Relaxed structures from a DFT study of the gas-phase reaction Ti(N(CH3)2)4 + C6H5OH → Ti(OC6H5)(N(CH3)2)3 + HN(CH3)2; second reactant: a molecular model of a phenolic hydroxyl, surface modeled: an oxidised carbon mask, or a resist

They can include metastable forms and fragments. Learned potentials proposed many of the starting structures.

A free molecule (12 C, 23 H, 3 N, 1 O and 1 Ti atoms, singlet), relaxed in ωB97X-D3(BJ):
40
pbc="F F F"
Ti 0.191 0.288 0.726
C 0.101 -0.288 3.703
H 0.5 0.4 4.474
H 0.19 -1.318 4.1
H -0.967 -0.062 3.567
N 0.802 -0.139 2.449
C 2.22 -0.438 2.518
H 2.686 -0.331 1.522
H 2.749 0.248 3.208
H 2.405 -1.475 2.857
C -2.265 -1.034 0.926
H -2.886 -1.082 1.841
H -1.47 -1.795 1.024
H -2.897 -1.33 0.067
N -1.685 0.285 0.74
C -2.658 1.336 0.549
H -3.291 1.147 -0.34
H -3.333 1.425 1.421
H -2.147 2.3 0.412
C 1.355 3.046 1.156
H 2.362 3.314 0.779
H 0.755 3.976 1.184
H 1.459 2.675 2.186
N 0.729 2.04 0.329
C 0.574 2.429 -1.061
H 1.548 2.654 -1.535
H -0.07 3.324 -1.162
H 0.108 1.617 -1.645
O 0.838 -0.915 -0.538
C 0.535 -1.412 -1.752
C -0.678 -1.1 -2.387
H -1.389 -0.445 -1.875
C -0.966 -1.628 -3.646
H -1.916 -1.377 -4.129
C -0.058 -2.47 -4.29
H -0.287 -2.882 -5.276
C 1.149 -2.781 -3.656
H 1.87 -3.441 -4.149
C 1.448 -2.26 -2.399
H 2.389 -2.497 -1.895

The products' complex (14 C, 30 H, 4 N, 1 O and 1 Ti atoms, singlet), relaxed in ωB97X-D3(BJ):
50
pbc="F F F"
Ti 0.221 0.281 0.414
C -1.972 -1.523 0.905
H -2.57 -1.643 1.831
H -2.563 -1.937 0.066
H -1.067 -2.142 1.006
N -1.621 -0.133 0.68
C -2.796 0.696 0.543
H -3.445 0.627 1.44
H -2.513 1.748 0.409
H -3.414 0.39 -0.326
C 2.755 1.217 -1.439
H 2.323 2.227 -1.466
H 2.24 0.592 -2.18
H 3.827 1.292 -1.698
N 2.546 0.649 -0.104
C 3.205 1.446 0.934
H 4.289 1.564 0.749
H 3.045 0.976 1.913
H 2.742 2.442 0.954
C -0.305 2.825 -0.912
H -0.23 2.117 -1.753
H -1.335 3.237 -0.914
H 0.383 3.668 -1.122
N 0.011 2.166 0.336
C -0.081 3.033 1.487
H 0.191 2.486 2.403
H 0.602 3.901 1.403
H -1.106 3.434 1.624
C 1.823 -1.589 2.066
H 1.367 -2.515 2.471
H 2.71 -1.365 2.695
H 2.178 -1.834 1.052
N 0.873 -0.5 2.037
C 0.201 -0.322 3.305
H 0.906 -0.016 4.104
H -0.577 0.452 3.225
H -0.295 -1.255 3.642
O 0.484 -0.761 -1.142
H 2.929 -0.289 -0.1
C -0.392 -1.462 -1.887
C -1.488 -0.836 -2.503
H -1.629 0.238 -2.364
C -2.391 -1.583 -3.258
H -3.244 -1.082 -3.726
C -2.218 -2.961 -3.417
H -2.931 -3.544 -4.007
C -1.123 -3.583 -2.814
H -0.974 -4.661 -2.93
C -0.213 -2.844 -2.057
H 0.643 -3.323 -1.575

The reactants' complex (14 C, 30 H, 4 N, 1 O and 1 Ti atoms, singlet), relaxed in ωB97X-D3(BJ):
50
pbc="F F F"
Ti 0.094 1.082 0.674
C 1.758 -1.211 1.723
H 2.586 -1.061 2.443
H 0.84 -1.397 2.298
H 1.982 -2.122 1.136
N 1.59 -0.052 0.87
C 2.773 0.27 0.096
H 2.626 1.208 -0.468
H 3.655 0.416 0.748
H 3.023 -0.525 -0.634
C -1.99 1.608 -1.362
H -2.53 1.07 -2.165
H -1.931 2.672 -1.663
H -2.601 1.543 -0.448
N -0.672 1.029 -1.13
C 0.166 1.127 -2.318
H -0.294 0.602 -3.178
H 1.147 0.661 -2.144
H 0.336 2.179 -2.622
C 1.861 3.258 1.745
H 2.481 2.384 1.993
H 1.657 3.805 2.685
H 2.452 3.931 1.093
N 0.631 2.838 1.106
C -0.247 3.945 0.78
H -0.512 4.528 1.684
H -1.187 3.581 0.336
H 0.218 4.642 0.057
C -1.844 -0.714 1.64
H -1.281 -1.262 0.866
H -1.807 -1.323 2.564
H -2.896 -0.667 1.302
N -1.283 0.608 1.855
C -1.942 1.363 2.895
H -3.014 1.522 2.665
H -1.464 2.346 3.01
H -1.889 0.84 3.87
O -1.751 -1.492 -1.75
H -1.273 -0.688 -1.422
C -0.911 -2.556 -1.807
C 0.43 -2.478 -1.404
H 0.821 -1.534 -1.017
C 1.247 -3.608 -1.484
H 2.292 -3.535 -1.168
C 0.746 -4.82 -1.96
H 1.39 -5.701 -2.022
C -0.593 -4.891 -2.357
H -1.002 -5.835 -2.731
C -1.42 -3.772 -2.284
H -2.467 -3.817 -2.593
